Relaxed point defects in BaPbCl2F2 (P4mm)

Each is one defect in a periodic cell, named by the atoms that it adds and removes. Nearby atoms may have rearranged, and its site needn't be the most stable one. Unless it was free, the lattice is the bulk crystal's, which may come from another functional.

Pb in place of one Cl atom (Ba8Cl15F16Pb9, charge +3), loosely relaxed in r2SCAN:
48
Lattice="0 8.5256 -7.2245 8.5256 0 -7.2245 -8.5256 0 -7.2245" pbc="T T T"
F -0.012 6.653 -19.891
F 1.853 8.516 -19.86
Pb -0.061 8.519 -18.53
Cl -0.064 4.232 -17.695
Cl 4.279 8.514 -17.689
Cl 2.061 6.442 -15.621
Cl -2.082 6.45 -15.597
Ba -0.004 4.238 -14.425
Ba 0.006 8.518 -14.381
Ba 4.287 8.505 -14.41
F -2.183 4.298 -12.896
F 2.156 4.264 -12.873
F 4.233 6.34 -12.872
F -4.248 6.366 -12.902
F 0.008 6.382 -12.877
F -2.14 8.52 -12.884
F -1.887 0.009 -12.698
F 0.004 1.868 -12.66
Pb -6.087 6.133 -11.454
Pb 2.059 6.439 -11.484
Pb -2.055 6.464 -11.47
Pb -2.443 2.443 -11.443
Pb 2.407 2.382 -11.418
Pb 6.113 6.061 -11.405
Cl -0.009 8.523 -10.575
Cl -4.279 0.018 -10.481
Cl -0.003 4.296 -10.469
Cl 4.26 4.246 -10.441
Cl -4.259 4.268 -10.406
Cl -2.065 2.073 -8.401
Cl 2.076 2.076 -8.359
Cl -6.409 2.123 -8.308
Cl 6.386 2.119 -8.288
Cl -2.128 6.396 -8.303
Cl 2.127 6.408 -8.293
Ba -0.009 8.515 -7.533
Ba -4.272 4.263 -7.282
Ba 4.253 4.267 -7.316
Ba -4.273 0.005 -7.231
Ba -0.007 4.292 -7.202
F -0.007 2.135 -5.653
F -4.274 2.152 -5.665
F 4.217 2.181 -5.666
F -2.176 4.228 -5.66
F 2.165 4.245 -5.66
F 2.135 0.001 -5.641
Pb 2.066 2.059 -4.258
Pb -2.056 2.05 -4.246

Pb in place of one Cl atom (Ba8Cl15F16Pb9, charge -1, atomic moments summing to 1 μB), loosely relaxed in r2SCAN:
48
Lattice="0 8.5256 -7.2245 8.5256 0 -7.2245 -8.5256 0 -7.2245" pbc="T T T"
Cl 0.009 4.315 -17.673
Cl 4.207 8.489 -17.673
Pb 0.001 8.51 -17.605
Cl -2.103 6.434 -15.55
Cl 2.14 6.374 -15.474
Ba -0.022 4.262 -14.48
Ba -4.267 8.513 -14.478
Ba -0.005 8.521 -14.17
F 0.072 2.142 -13.009
F -2.129 4.401 -12.968
F -4.129 6.403 -12.968
F 6.374 8.457 -13.001
F 2.118 4.322 -12.909
F 4.197 6.394 -12.909
F 0.026 6.327 -12.822
F 2.189 8.494 -12.82
Pb 2.075 2.088 -11.564
Pb 6.433 6.415 -11.565
Pb -2.224 6.307 -11.511
Pb 2.158 6.345 -11.488
Pb -2.088 2.056 -11.274
Pb -6.475 6.47 -11.275
Cl -4.277 4.267 -10.464
Cl -0.013 8.524 -10.485
Cl -4.215 0.038 -10.447
Cl -0.018 4.208 -10.448
Cl 4.255 4.264 -10.436
Cl 6.371 2.141 -8.352
Cl 2.141 6.381 -8.352
Cl 2.086 2.088 -8.328
Cl -6.371 2.16 -8.338
Cl -2.168 6.355 -8.338
Cl -2.154 2.148 -8.25
Ba 4.256 0.006 -7.252
Ba 0.008 4.256 -7.256
Ba -0.008 8.524 -7.314
Ba -4.273 4.26 -7.236
Ba 4.258 4.26 -7.23
F -6.387 0.05 -5.776
F -0.073 6.374 -5.782
F -4.206 2.124 -5.688
F 4.118 2.118 -5.745
F 2.115 4.118 -5.744
F -2.133 4.205 -5.687
F -2.202 0.025 -5.596
F -0.043 2.192 -5.599
Pb -2.174 2.161 -4.262
Pb 2.211 2.208 -4.286

Pb in place of one Cl atom (Ba8Cl15F16Pb9, charge -3), loosely relaxed in r2SCAN:
48
Lattice="0 8.5256 -7.2245 8.5256 0 -7.2245 -8.5256 0 -7.2245" pbc="T T T"
Cl -0.005 4.288 -17.679
Cl 4.227 8.516 -17.679
Pb -0.007 8.512 -17.337
Cl 2.162 6.348 -15.492
Cl -2.177 6.353 -15.492
Ba -0.014 4.301 -14.501
Ba -4.228 8.518 -14.501
Ba -4.271 4.259 -14.422
Ba 4.255 4.26 -14.403
Ba -0.006 8.523 -14.097
F -0.022 2.16 -13.108
F -6.37 8.499 -13.107
F -2.117 4.422 -12.965
F 2.088 4.444 -12.975
F -4.111 6.413 -12.965
F 4.076 6.428 -12.975
F -0.01 6.317 -12.807
F -2.212 8.514 -12.805
Pb -2.249 6.28 -11.496
Pb 2.231 6.282 -11.496
Pb -1.926 1.911 -11.372
Pb 1.88 1.886 -11.42
Pb -6.617 6.61 -11.371
Pb 6.633 6.633 -11.417
Cl -4.242 0.002 -10.455
Cl -0.006 4.233 -10.455
Cl -0.005 8.521 -10.477
Cl -4.273 4.261 -10.417
Cl 4.256 4.26 -10.417
Cl -6.375 2.156 -8.324
Cl -2.177 2.169 -8.267
Cl 2.159 2.167 -8.27
Cl 6.359 2.154 -8.339
Cl -2.167 6.364 -8.323
Cl 2.151 6.365 -8.341
Ba -0.008 8.524 -7.352
Ba 4.213 0.001 -7.279
Ba 0.001 4.221 -7.277
F 6.353 0.014 -5.881
F 0.009 6.361 -5.881
F -4.083 2.092 -5.753
F -2.101 4.077 -5.75
F 4.094 2.104 -5.744
F 2.102 4.097 -5.739
F 2.198 0.001 -5.582
F -0.003 2.204 -5.581
Pb -2.244 2.236 -4.269
Pb 2.236 2.236 -4.271

Pb in place of one Cl atom (Ba8Cl15F16Pb9, charge +2, atomic moments summing to 0.5 μB), loosely relaxed in r2SCAN:
48
Lattice="0 8.5256 -7.2245 8.5256 0 -7.2245 -8.5256 0 -7.2245" pbc="T T T"
Cl -0.022 4.174 -17.635
Cl -1.996 6.407 -15.582
Cl 2.077 6.448 -15.443
Ba -4.242 8.485 -14.546
Ba 0.011 4.167 -14.366
Ba 0.066 8.483 -14.282
Ba 4.333 8.517 -14.292
F -2.213 4.409 -12.938
F -4.356 6.402 -12.91
F 6.642 8.34 -12.861
F -6.378 8.508 -12.903
F -2.157 8.509 -12.89
F 0.124 1.843 -12.759
F 2.167 4.179 -12.835
F 0.014 6.339 -12.817
F 4.3 6.298 -12.829
F 2.187 8.52 -12.749
Pb -6.426 6.404 -11.572
Pb 2.399 2.102 -11.53
Pb 6.305 5.976 -11.469
Pb 2.079 6.341 -11.517
Pb -2.194 6.558 -11.451
Pb -2.618 2.837 -11.22
Pb -0.768 0.449 -10.991
Cl -0.044 8.507 -10.552
Cl -3.884 0 -10.525
Cl -0.046 4.25 -10.508
Cl 4.326 4.156 -10.492
Cl 4.312 0.024 -10.397
Cl -4.571 4.536 -10.336
Cl 2.189 6.38 -8.456
Cl 2.086 2.022 -8.361
Cl -6.345 2.086 -8.353
Cl -2.051 2.089 -8.306
Cl 6.407 2.099 -8.253
Cl -2.153 6.351 -8.335
Ba 0.07 8.458 -7.436
Ba 0.034 4.261 -7.307
Ba 4.238 4.281 -7.325
Ba -4.285 4.248 -7.244
F -4.241 2.081 -5.692
F -2.112 4.146 -5.712
F 2.123 4.298 -5.672
F 0.074 6.377 -5.728
F 0.044 2.16 -5.643
F 4.2 2.259 -5.628
Pb 2.033 2.214 -4.263
Pb -2.077 2.04 -4.192

Pb in place of one Cl atom (Ba8Cl15F16Pb9, charge +4, atomic moments summing to 0.8 μB), loosely relaxed in r2SCAN:
48
Lattice="0 8.5256 -7.2245 8.5256 0 -7.2245 -8.5256 0 -7.2245" pbc="T T T"
F 0.001 6.641 -19.859
F 1.863 8.49 -19.822
Pb -0.049 8.514 -18.488
Cl -0.066 4.213 -17.725
Cl 4.287 8.519 -17.724
Cl -2.079 6.447 -15.602
Cl 2.062 6.443 -15.65
Ba -0.001 4.223 -14.432
Ba 4.282 8.519 -14.415
F -2.18 4.259 -12.878
F 2.153 4.3 -12.867
F 4.199 6.346 -12.867
F -4.256 6.366 -12.89
F 0.023 6.382 -12.871
F 2.132 8.505 -12.855
F -1.889 0.025 -12.657
F -0.016 1.873 -12.613
Pb -6.081 6.128 -11.462
Pb 2.052 6.447 -11.495
Pb -2.049 6.479 -11.474
Pb -2.459 2.444 -11.435
Pb 2.416 2.397 -11.43
Pb 6.1 6.06 -11.417
Cl -0.013 8.524 -10.571
Cl -4.252 0.038 -10.52
Cl -0.012 4.282 -10.502
Cl -4.262 4.267 -10.426
Cl 4.259 4.251 -10.439
Cl -2.062 2.078 -8.431
Cl 2.077 2.076 -8.369
Cl -6.409 2.121 -8.311
Cl 6.389 2.114 -8.299
Cl -2.134 6.39 -8.306
Cl 2.125 6.411 -8.303
Ba -4.282 4.253 -7.286
Ba 4.253 4.259 -7.325
Ba -4.282 0.015 -7.228
Ba 0.008 0 -7.173
Ba -0.002 4.286 -7.199
F -2.138 0.015 -5.654
F -4.239 2.154 -5.66
F -2.18 4.198 -5.656
F -0.031 2.133 -5.647
F 4.248 2.18 -5.649
F 2.166 4.268 -5.647
Pb -2.055 2.047 -4.253
Pb 2.043 2.058 -4.257
Ba -0.002 0.005 -0.285

Pb in place of one Cl atom (Ba8Cl15F16Pb9, charge -2, atomic moments summing to 0.5 μB), loosely relaxed in r2SCAN:
48
Lattice="0 8.5256 -7.2245 8.5256 0 -7.2245 -8.5256 0 -7.2245" pbc="T T T"
Cl -0.004 4.282 -17.672
Pb -0.013 8.523 -17.653
Cl 4.233 8.503 -17.672
Cl -2.141 6.393 -15.501
Cl 2.13 6.384 -15.517
Ba -0.015 4.269 -14.48
Ba -4.262 8.516 -14.478
Ba -4.27 4.259 -14.412
Ba 4.252 4.259 -14.426
Ba -0.005 8.522 -14.219
F 0.023 2.145 -13.034
F 2.095 4.442 -12.971
F 4.082 6.42 -12.97
F 6.367 8.498 -13.032
F -2.114 4.404 -12.946
F -4.122 6.415 -12.949
F 0 6.353 -12.835
F 2.162 8.517 -12.834
Pb -2.205 6.325 -11.508
Pb 2.2 6.31 -11.498
Pb 1.962 1.976 -11.444
Pb 6.542 6.535 -11.45
Pb -2.046 2.019 -11.296
Pb -6.499 6.502 -11.296
Cl -4.27 4.26 -10.453
Cl -0.008 8.523 -10.474
Cl -4.248 0.018 -10.444
Cl -0.012 4.236 -10.446
Cl 4.256 4.264 -10.378
Cl -2.144 2.139 -8.293
Cl 2.124 2.125 -8.281
Cl 6.368 2.146 -8.322
Cl -6.373 2.157 -8.327
Cl -2.167 6.36 -8.33
Cl 2.144 6.377 -8.324
Ba 4.244 0.005 -7.256
Ba 0.007 4.25 -7.257
Ba -0.005 8.524 -7.318
F -6.384 0.007 -5.803
F -0.035 6.372 -5.808
F -4.084 2.101 -5.75
F 4.111 2.102 -5.723
F -2.108 4.086 -5.747
F 2.101 4.108 -5.723
F -2.175 0 -5.609
F -0.018 2.166 -5.612
Pb -2.21 2.207 -4.274
Pb 2.192 2.193 -4.28

Pb in place of one Ba atom (Ba7Cl16F16Pb9, charge +2), loosely relaxed in r2SCAN:
48
Lattice="0 8.5256 -7.2245 8.5256 0 -7.2245 -8.5256 0 -7.2245" pbc="T T T"
Pb 0.005 8.518 -21.385
Cl 0.001 4.285 -17.706
Cl -2.135 6.391 -15.52
Cl 2.151 6.375 -15.528
Ba 0.002 4.213 -14.483
Ba -4.318 8.52 -14.468
Ba 4.31 8.516 -14.453
Ba 4.24 4.244 -14.398
Ba -4.254 4.269 -14.393
F 0.016 1.897 -12.964
F -2.107 4.235 -12.893
F 2.101 4.26 -12.9
F -4.296 6.407 -12.889
F -0.006 6.367 -12.946
F 4.299 6.39 -12.894
F -2.154 8.513 -12.944
F 2.156 8.524 -12.937
Pb -2.073 6.428 -11.574
Pb 2.053 6.396 -11.586
Pb -2.193 2.15 -11.36
Pb 2.105 2.081 -11.352
Pb -6.325 6.296 -11.364
Pb 6.272 6.257 -11.345
Cl -0.004 8.518 -10.706
Cl -4.217 0.015 -10.481
Cl 4.232 0.004 -10.466
Cl 0.008 4.259 -10.463
Cl 0.05 0.107 -10.425
Cl -4.274 4.276 -10.382
Cl 4.31 4.313 -10.359
Cl -6.773 1.751 -8.255
Cl -2.156 2.167 -8.303
Cl 2.182 2.18 -8.299
Cl 6.783 1.734 -8.242
Cl -1.749 6.784 -8.234
Cl 1.743 6.787 -8.242
Ba 0.012 0.01 -7.301
Ba 0.004 4.323 -7.219
F -6.63 0.024 -5.728
F 6.653 0.032 -5.73
F -4.27 2.102 -5.677
F 4.306 2.113 -5.671
F 0.001 2.152 -5.714
F -2.133 4.287 -5.67
F 2.126 4.295 -5.665
F 0.018 6.658 -5.727
Pb -2.106 2.054 -4.363
Pb 2.071 2.049 -4.344

Pb in place of one Ba atom (Ba7Cl16F16Pb9, charge +1, atomic moments summing to 0.9 μB), relaxed in r2SCAN:
48
Lattice="0 8.5256 -7.2245 8.5256 0 -7.2245 -8.5256 0 -7.2245" pbc="T T T"
Pb -0.009 8.501 -21.541
Cl 0.015 4.335 -17.711
Cl -2.12 6.406 -15.534
Cl 2.132 6.401 -15.535
Ba 0.001 4.242 -14.477
Ba -4.274 8.52 -14.465
Ba -4.256 4.265 -14.44
Ba 4.252 4.259 -14.448
Ba 4.271 8.521 -14.449
F 0.019 1.976 -12.988
F -2.118 4.276 -12.881
F 2.116 4.286 -12.886
F -4.266 6.398 -12.878
F -0.005 6.398 -12.873
F 4.287 6.389 -12.876
F -2.121 8.52 -12.867
Pb -2.161 2.071 -11.46
Pb -2.132 6.349 -11.512
Pb 2.071 6.324 -11.517
Pb 2.067 2.033 -11.442
Pb -6.38 6.31 -11.448
Pb 6.304 6.28 -11.418
Cl -4.181 0.032 -10.48
Cl 4.212 0.03 -10.473
Cl 0.02 4.259 -10.467
Cl 0.037 0.083 -10.443
Cl -4.261 4.307 -10.425
Cl 4.308 4.322 -10.421
Cl -6.471 2.049 -8.321
Cl 6.478 2.048 -8.308
Cl -2.132 2.15 -8.31
Cl 2.149 2.155 -8.31
Cl -2.026 6.501 -8.289
Cl 2.05 6.489 -8.298
Ba 0.009 0.007 -7.257
Ba 0.007 4.273 -7.214
F -6.547 0.036 -5.758
F 6.556 0.054 -5.757
F 0.033 6.561 -5.762
F -4.243 2.117 -5.66
F 2.119 0.011 -5.634
F 0.007 2.113 -5.633
F 4.278 2.124 -5.647
F -2.135 4.274 -5.646
F 2.136 4.277 -5.643
Pb -2.171 2.063 -4.293
Pb 2.103 2.071 -4.277
Cl 0.012 0.008 -3.129
